Relaxed surfaces of BaPt2SnSb (P21/m)

Miller indices refer to the conventional cell with roughly a = 4.8 Å, b = 4.8 Å, c = 10.8 Å, beta = 91.4°. A slab's termination, or an adsorbate's site, needn't be the most stable one. Unless it was free, the lattice is the bulk crystal's, which may come from another functional.

A (100) slab (4 Ba, 8 Pt, 4 Sb and 4 Sn atoms), relaxed in RPBE:
20
Lattice="4.7954 0 0 0 10.9073 0 0 0 23.4667" pbc="T T F"
Sb 3.597 9.644 7.766
Sn 1.199 5.596 8.04
Ba 3.597 2.669 8.123
Pt 3.597 6.956 8.319
Pt 1.199 10.777 8.428
Pt 3.597 0.136 10.125
Pt 1.199 4.105 10.482
Ba 1.199 8.358 10.468
Sn 3.597 5.484 10.561
Sb 1.199 1.336 10.716
Sb 3.597 9.684 12.751
Sn 1.199 5.536 12.905
Ba 3.597 2.662 12.999
Pt 3.597 6.915 12.985
Pt 1.199 10.884 13.341
Pt 3.597 0.243 15.038
Pt 1.199 4.064 15.147
Ba 1.199 8.351 15.344
Sn 3.597 5.424 15.427
Sb 1.199 1.376 15.701

A (100) slab (8 Ba, 16 Pt, 8 Sb and 8 Sn atoms), relaxed in RPBE with the first 20 atoms held:
40
Lattice="9.5908 0 0 0 10.9073 0 0 0 23.4667" pbc="T T F"
Sb 3.597 9.644 6.516
Sb 8.392 9.644 6.516
Sn 1.199 5.596 6.79
Sn 5.994 5.596 6.79
Ba 3.597 2.669 6.873
Ba 8.392 2.669 6.873
Pt 3.597 6.956 7.069
Pt 8.392 6.956 7.069
Pt 1.199 10.777 7.178
Pt 5.994 10.777 7.178
Pt 3.597 0.136 8.875
Pt 8.392 0.136 8.875
Pt 1.199 4.105 9.232
Pt 5.994 4.105 9.232
Ba 1.199 8.358 9.218
Ba 5.994 8.358 9.218
Sn 3.597 5.484 9.311
Sn 8.392 5.484 9.311
Sb 1.199 1.336 9.466
Sb 5.994 1.336 9.466
Sb 3.597 9.697 11.497
Sb 8.394 9.698 11.491
Sn 1.201 5.538 11.656
Sn 5.999 5.546 11.659
Pt 3.599 6.917 11.729
Pt 8.396 6.927 11.721
Ba 3.602 2.67 11.755
Ba 8.399 2.674 11.751
Pt 5.993 0.01 12.062
Pt 1.197 10.905 12.075
Pt 3.604 0.225 13.798
Pt 8.402 0.238 13.789
Pt 1.194 4.072 13.896
Pt 6.001 4.065 13.894
Ba 1.211 8.368 14.083
Ba 5.997 8.373 14.087
Sn 3.602 5.436 14.164
Sn 8.393 5.459 14.164
Sb 1.209 1.374 14.447
Sb 6.005 1.371 14.444
